Relaxed point defects in GaN (P63mc)

Each is one defect in a periodic cell, named by the atoms that it adds and removes. Nearby atoms may have rearranged, and its site needn't be the most stable one. Unless it was free, the lattice is the bulk crystal's, which may come from another functional.

Ru in place of one Ga atom (Ga35N36Ru, charge +2, atomic moments summing to 0.9 μB), loosely relaxed in HSE06:
72
Lattice="9.5494 0 0 4.7747 8.27 0 0 0 10.3669" pbc="T T T"
Ga 3.232 1.878 0.032
Ga 6.325 1.878 0.029
Ga 4.793 4.605 0.004
Ga 7.932 4.625 0.019
Ga 11.199 4.614 0.031
Ga 6.382 7.309 0.019
Ga 12.746 7.292 0.027
Ga 9.562 7.357 0.015
N 9.554 1.837 1.857
N 7.963 4.597 1.948
N 6.375 7.349 1.947
N 3.189 1.843 1.962
N 6.369 1.844 1.959
N 4.784 4.597 1.95
N 11.15 4.592 1.961
N 12.741 7.345 1.956
N 9.558 7.353 1.958
Ga 1.627 0.897 2.593
Ga 4.778 0.915 2.61
Ga 7.92 0.893 2.602
Ga 3.199 3.682 2.611
Ga 6.368 3.684 2.608
Ga 9.551 3.712 2.594
Ga 4.785 6.426 2.607
Ga 7.972 6.437 2.603
Ga 11.141 6.433 2.609
N 1.6 0.926 4.532
N 7.971 0.925 4.536
N 9.561 3.677 4.534
N 4.789 6.437 4.549
N 7.972 6.439 4.546
N 4.787 0.924 4.552
N 3.198 3.683 4.552
N 6.379 3.683 4.55
N 11.153 6.438 4.551
Ga 3.199 1.849 5.176
Ga 9.561 1.843 5.161
Ga 6.372 1.85 5.177
Ga 4.787 4.601 5.188
Ga 7.965 4.604 5.176
Ga 11.159 4.601 5.176
Ga 12.747 7.347 5.176
Ga 6.379 7.351 5.175
Ga 9.562 7.357 5.188
N 3.191 1.841 7.138
N 6.372 1.841 7.143
N 9.552 1.835 7.139
N 4.782 4.596 7.141
N 7.965 4.597 7.139
N 11.15 4.595 7.138
N 12.74 7.349 7.141
N 6.375 7.352 7.137
N 9.559 7.354 7.142
Ga 1.608 0.916 7.704
Ga 7.951 0.912 7.7
Ga 9.557 3.687 7.706
Ga 4.779 0.918 7.763
Ga 3.195 3.68 7.768
Ga 6.371 3.682 7.765
Ga 4.785 6.43 7.764
Ga 7.97 6.437 7.76
Ga 11.144 6.432 7.763
N 4.781 0.924 9.73
N 1.579 0.973 9.724
N 9.589 3.633 9.722
N 3.202 3.685 9.729
N 6.387 3.684 9.725
N 4.793 6.446 9.724
N 7.977 6.441 9.721
N 11.149 6.432 9.729
N 7.978 0.931 9.761
Ru 9.538 1.826 10.301

Ru in place of one Ga atom (Ga35N36Ru, charge +1), loosely relaxed in HSE06:
72
Lattice="9.5494 0 0 4.7747 8.27 0 0 0 10.3669" pbc="T T T"
Ga 3.211 1.859 0.014
Ga 6.342 1.858 0.016
Ga 7.943 4.616 0.011
Ga 11.172 4.609 0.013
Ga 6.377 7.327 0.011
Ga 12.735 7.32 0.015
Ga 9.554 7.355 0.002
N 9.55 1.838 1.912
N 4.777 4.596 1.947
N 3.187 1.84 1.954
N 6.367 1.841 1.955
N 7.959 4.596 1.951
N 11.146 4.595 1.952
N 6.37 7.35 1.951
N 12.735 7.349 1.954
N 9.552 7.352 1.95
Ga 1.605 0.913 2.587
Ga 4.776 0.917 2.597
Ga 7.947 0.912 2.592
Ga 3.19 3.679 2.597
Ga 6.365 3.681 2.597
Ga 9.552 3.69 2.587
Ga 4.779 6.429 2.596
Ga 7.963 6.435 2.596
Ga 11.14 6.434 2.596
N 1.596 0.925 4.537
N 4.781 0.922 4.543
N 7.966 0.925 4.541
N 3.192 3.682 4.543
N 6.373 3.682 4.543
N 9.556 3.678 4.537
N 4.783 6.436 4.543
N 7.967 6.439 4.543
N 11.147 6.438 4.543
Ga 3.193 1.846 5.172
Ga 6.369 1.847 5.173
Ga 9.556 1.843 5.172
Ga 4.782 4.6 5.183
Ga 7.962 4.602 5.174
Ga 11.152 4.6 5.172
Ga 6.373 7.353 5.173
Ga 9.557 7.356 5.182
Ga 12.74 7.35 5.173
N 3.188 1.842 7.128
N 6.364 1.841 7.131
N 9.55 1.837 7.149
N 4.778 4.596 7.136
N 7.958 4.597 7.132
N 11.147 4.595 7.129
N 6.369 7.349 7.131
N 12.735 7.347 7.13
N 9.552 7.352 7.137
Ga 1.608 0.914 7.731
Ga 7.943 0.91 7.728
Ga 9.553 3.692 7.731
Ga 4.775 0.92 7.762
Ga 3.188 3.678 7.767
Ga 6.368 3.679 7.767
Ga 4.778 6.432 7.767
Ga 7.962 6.434 7.765
Ga 11.142 6.432 7.762
N 1.605 0.924 9.717
N 4.778 0.924 9.724
N 7.947 0.913 9.719
N 3.191 3.681 9.725
N 6.377 3.679 9.726
N 9.559 3.685 9.716
N 4.783 6.442 9.726
N 7.967 6.437 9.722
N 11.145 6.434 9.723
Ru 9.543 1.834 10.293
Ga 4.783 4.6 10.363

Ru in place of one Ga atom (Ga35N36Ru, atomic moments summing to 0.9 μB), relaxed in HSE06:
72
Lattice="9.5494 0 0 4.7747 8.27 0 0 0 10.3669" pbc="T T T"
Ga 3.207 1.822 0.007
Ga 6.382 1.847 0.009
Ga 7.936 4.619 0.019
Ga 11.143 4.622 0.01
Ga 6.377 7.315 0.018
Ga 12.751 7.353 0.009
N 9.563 1.846 1.936
N 3.188 1.833 1.957
N 6.372 1.838 1.959
N 4.771 4.589 1.951
N 7.952 4.599 1.967
N 11.143 4.598 1.959
N 6.369 7.34 1.966
N 9.553 7.35 1.951
N 12.738 7.351 1.959
Ga 1.59 0.915 2.582
Ga 4.781 0.916 2.592
Ga 7.974 0.926 2.578
Ga 3.181 3.672 2.592
Ga 6.363 3.675 2.595
Ga 9.548 3.675 2.584
Ga 4.775 6.426 2.595
Ga 7.964 6.434 2.6
Ga 11.144 6.436 2.593
N 1.596 0.921 4.547
N 4.785 0.919 4.544
N 7.973 0.926 4.545
N 3.188 3.677 4.544
N 6.368 3.679 4.545
N 9.555 3.678 4.549
N 4.78 6.429 4.544
N 7.969 6.438 4.547
N 11.148 6.439 4.545
Ga 3.193 1.839 5.176
Ga 6.375 1.842 5.177
Ga 9.561 1.843 5.196
Ga 4.777 4.594 5.188
Ga 7.959 4.599 5.177
Ga 11.148 4.6 5.178
Ga 6.371 7.348 5.175
Ga 9.557 7.354 5.19
Ga 12.742 7.354 5.177
N 3.191 1.834 7.129
N 6.368 1.839 7.13
N 4.769 4.587 7.141
N 7.946 4.598 7.125
N 11.145 4.598 7.13
N 6.365 7.333 7.122
N 9.551 7.349 7.143
N 12.737 7.346 7.129
N 9.561 1.842 7.18
Ga 1.622 0.89 7.764
Ga 4.781 0.919 7.776
Ga 7.949 0.91 7.761
Ga 3.177 3.669 7.776
Ga 6.365 3.674 7.776
Ga 9.542 3.712 7.769
Ga 4.775 6.426 7.775
Ga 7.957 6.429 7.783
Ga 11.146 6.433 7.777
N 1.687 0.817 9.706
N 4.8 0.924 9.731
N 7.943 0.903 9.715
N 3.168 3.664 9.732
N 6.364 3.679 9.731
N 9.517 3.809 9.712
N 4.779 6.421 9.73
N 7.964 6.433 9.73
N 11.159 6.448 9.73
Ru 9.605 1.866 10.26
Ga 4.764 4.584 10.364
Ga 9.553 7.351 10.361

Ru in place of one Ga atom (Ga35N36Ru, charge -1), relaxed in HSE06:
72
Lattice="9.5494 0 0 4.7747 8.27 0 0 0 10.3669" pbc="T T T"
Ga 3.242 1.859 0.014
Ga 6.403 1.863 0.015
Ga 4.757 4.606 0
Ga 7.957 4.571 0.016
Ga 11.106 4.576 0.002
Ga 6.371 7.29 0.022
Ga 12.748 7.403 0.002
N 3.187 1.843 1.968
N 6.347 1.852 1.97
N 9.515 1.863 1.959
N 4.759 4.602 1.958
N 7.935 4.604 1.972
N 11.129 4.603 1.961
N 6.365 7.341 1.974
N 9.543 7.356 1.956
N 12.722 7.36 1.96
Ga 1.551 0.94 2.544
Ga 4.772 0.92 2.596
Ga 7.958 0.942 2.567
Ga 3.167 3.684 2.59
Ga 6.352 3.684 2.602
Ga 9.53 3.67 2.569
Ga 4.759 6.44 2.591
Ga 7.958 6.434 2.598
Ga 11.135 6.438 2.589
N 1.591 0.926 4.533
N 4.781 0.921 4.549
N 7.953 0.927 4.541
N 3.177 3.691 4.543
N 9.547 3.69 4.543
N 4.764 6.439 4.543
N 7.965 6.436 4.55
N 6.359 3.686 4.556
N 11.14 6.441 4.553
Ga 3.186 1.847 5.158
Ga 6.37 1.845 5.191
Ga 9.545 1.85 5.165
Ga 4.768 4.604 5.189
Ga 7.959 4.599 5.193
Ga 11.131 4.602 5.192
Ga 6.365 7.352 5.157
Ga 9.549 7.358 5.197
Ga 12.728 7.368 5.19
N 6.364 1.845 7.141
N 9.547 1.842 7.119
N 3.199 1.852 7.102
N 4.763 4.598 7.139
N 7.95 4.594 7.142
N 11.127 4.597 7.147
N 6.36 7.325 7.099
N 12.725 7.364 7.146
N 9.541 7.356 7.152
Ga 1.616 0.901 7.691
Ga 4.773 0.928 7.791
Ga 7.962 0.938 7.814
Ga 3.171 3.676 7.774
Ga 6.358 3.681 7.786
Ga 9.535 3.667 7.82
Ga 4.767 6.439 7.773
Ga 7.947 6.431 7.797
Ga 11.138 6.436 7.794
N 1.917 0.71 9.576
N 4.826 0.935 9.741
N 3.179 3.688 9.727
N 6.345 3.695 9.737
N 4.764 6.429 9.725
N 7.974 6.397 9.742
N 11.153 6.438 9.742
N 7.959 0.968 9.755
N 9.509 3.692 9.755
Ru 9.895 1.657 10.23
Ga 9.547 7.356 10.36

Ru in place of one Ga atom (Ga35N36Ru, charge -3, atomic moments summing to 1.8 μB), loosely relaxed in HSE06:
72
Lattice="9.5494 0 0 4.7747 8.27 0 0 0 10.3669" pbc="T T T"
Ru 9.606 1.816 0.589
N 3.23 1.841 1.944
N 6.343 1.839 1.936
N 4.782 4.595 1.947
N 7.949 4.619 1.943
N 11.166 4.621 1.947
N 9.556 7.349 1.949
N 12.725 7.322 1.944
N 6.388 7.313 1.951
Ga 1.616 0.909 2.517
Ga 4.782 0.919 2.577
Ga 7.921 0.895 2.553
N 9.524 1.849 2.634
Ga 3.183 3.67 2.565
Ga 6.382 3.669 2.564
Ga 9.556 3.719 2.554
Ga 4.781 6.441 2.567
Ga 7.964 6.43 2.58
Ga 11.148 6.43 2.579
N 4.783 0.913 4.537
N 3.194 3.681 4.528
N 6.375 3.677 4.527
N 4.781 6.434 4.529
N 7.971 6.437 4.538
N 11.143 6.437 4.54
N 1.671 0.883 4.55
N 7.89 0.877 4.569
N 9.56 3.767 4.569
Ga 9.557 1.841 4.961
Ga 3.197 1.834 5.176
Ga 6.362 1.834 5.186
Ga 4.784 4.597 5.167
Ga 7.966 4.607 5.186
Ga 11.151 4.608 5.188
Ga 12.73 7.347 5.187
Ga 6.382 7.354 5.174
Ga 9.557 7.353 5.189
N 9.547 1.836 7.011
N 3.202 1.849 7.114
N 6.349 1.849 7.121
N 4.778 4.593 7.12
N 7.941 4.601 7.122
N 11.161 4.6 7.125
N 6.366 7.328 7.112
N 9.552 7.349 7.145
N 12.736 7.326 7.122
Ga 1.566 0.933 7.735
Ga 7.984 0.932 7.745
Ga 4.773 0.926 7.801
Ga 9.55 3.64 7.752
Ga 3.185 3.673 7.772
Ga 6.37 3.674 7.774
Ga 4.779 6.432 7.771
Ga 7.951 6.429 7.802
Ga 11.15 6.425 7.807
N 1.684 0.87 9.604
N 7.888 0.88 9.618
N 9.552 3.764 9.626
N 4.778 0.937 9.741
N 3.2 3.684 9.716
N 6.365 3.683 9.719
N 4.781 6.424 9.715
N 7.952 6.432 9.74
N 11.161 6.425 9.746
Ga 3.118 1.832 10.342
Ga 6.431 1.826 10.333
Ga 11.105 4.542 10.343
Ga 8.004 4.556 10.337
Ga 6.344 7.419 10.345
Ga 9.556 7.354 10.344
Ga 12.765 7.418 10.34
Ga 4.781 4.597 10.355

Ru in place of one Ga atom (Ga35N36Ru, charge -2, atomic moments summing to 0.9 μB), loosely relaxed in HSE06:
72
Lattice="9.5494 0 0 4.7747 8.27 0 0 0 10.3669" pbc="T T T"
Ru 9.541 1.767 0.343
N 3.193 1.834 1.944
N 6.363 1.836 1.943
N 4.777 4.595 1.947
N 11.146 4.606 1.948
N 12.73 7.349 1.949
N 9.553 7.351 1.945
N 7.957 4.607 1.951
N 6.376 7.345 1.955
N 9.553 1.865 2.408
Ga 1.607 0.913 2.594
Ga 4.778 0.92 2.566
Ga 7.946 0.914 2.599
Ga 3.177 3.672 2.567
Ga 6.377 3.673 2.569
Ga 9.551 3.718 2.615
Ga 4.778 6.442 2.569
Ga 7.961 6.434 2.575
Ga 11.146 6.434 2.572
N 4.784 0.918 4.529
N 3.192 3.681 4.527
N 6.373 3.679 4.529
N 4.781 6.434 4.529
N 7.97 6.438 4.534
N 11.146 6.439 4.534
N 1.64 0.901 4.576
N 7.93 0.903 4.576
N 9.558 3.732 4.589
Ga 9.56 1.846 5.102
Ga 3.203 1.842 5.18
Ga 6.363 1.841 5.182
Ga 4.781 4.597 5.169
Ga 7.959 4.608 5.19
Ga 11.155 4.609 5.191
Ga 6.379 7.346 5.18
Ga 12.735 7.347 5.182
Ga 9.557 7.355 5.182
N 3.203 1.847 7.115
N 6.354 1.845 7.119
N 9.554 1.837 7.074
N 4.777 4.591 7.123
N 7.945 4.598 7.125
N 11.159 4.598 7.127
N 6.367 7.327 7.115
N 9.552 7.348 7.139
N 12.736 7.33 7.118
Ga 1.588 0.919 7.742
Ga 7.973 0.923 7.74
Ga 4.777 0.922 7.791
Ga 3.186 3.673 7.773
Ga 6.37 3.674 7.773
Ga 9.551 3.659 7.771
Ga 4.778 6.429 7.77
Ga 7.955 6.426 7.799
Ga 11.149 6.426 7.797
N 1.701 0.855 9.614
N 7.893 0.878 9.625
N 9.55 3.779 9.647
N 4.788 0.931 9.736
N 3.194 3.679 9.722
N 6.366 3.681 9.722
N 4.782 6.422 9.717
N 7.955 6.43 9.741
N 11.162 6.432 9.741
Ga 3.146 1.826 10.336
Ga 6.416 1.832 10.337
Ga 7.994 4.565 10.345
Ga 11.112 4.561 10.343
Ga 6.356 7.395 10.344
Ga 9.555 7.35 10.343
Ga 12.759 7.395 10.341
Ga 4.779 4.594 10.354
